Relaxed crystal structures

Mg5BeSb2N2 (P4/mmm), relaxed in r2SCAN:
{"group": "P4/mmm", "cell": {"a": 4.429, "c": 7.973}, "sites": [["Sb", "1a", 0, 0, 0], ["Sb", "1b", 0, 0, 0.5], ["Be", "1c", 0.5, 0.5, 0], ["Mg", "1d", 0.5, 0.5, 0.5], ["N", "2h", 0.5, 0.5, 0.2152], ["Mg", "4i", 0, 0.5, 0.2261]]}

Mg2AlCSb (P4/mmm), relaxed in r2SCAN:
{"group": "P4/mmm", "cell": {"a": 4.535, "c": 4.006}, "sites": [["Sb", "1a", 0, 0, 0], ["Al", "1c", 0.5, 0.5, 0], ["C", "1d", 0.5, 0.5, 0.5], ["Mg", "2e", 0, 0.5, 0.5]]}
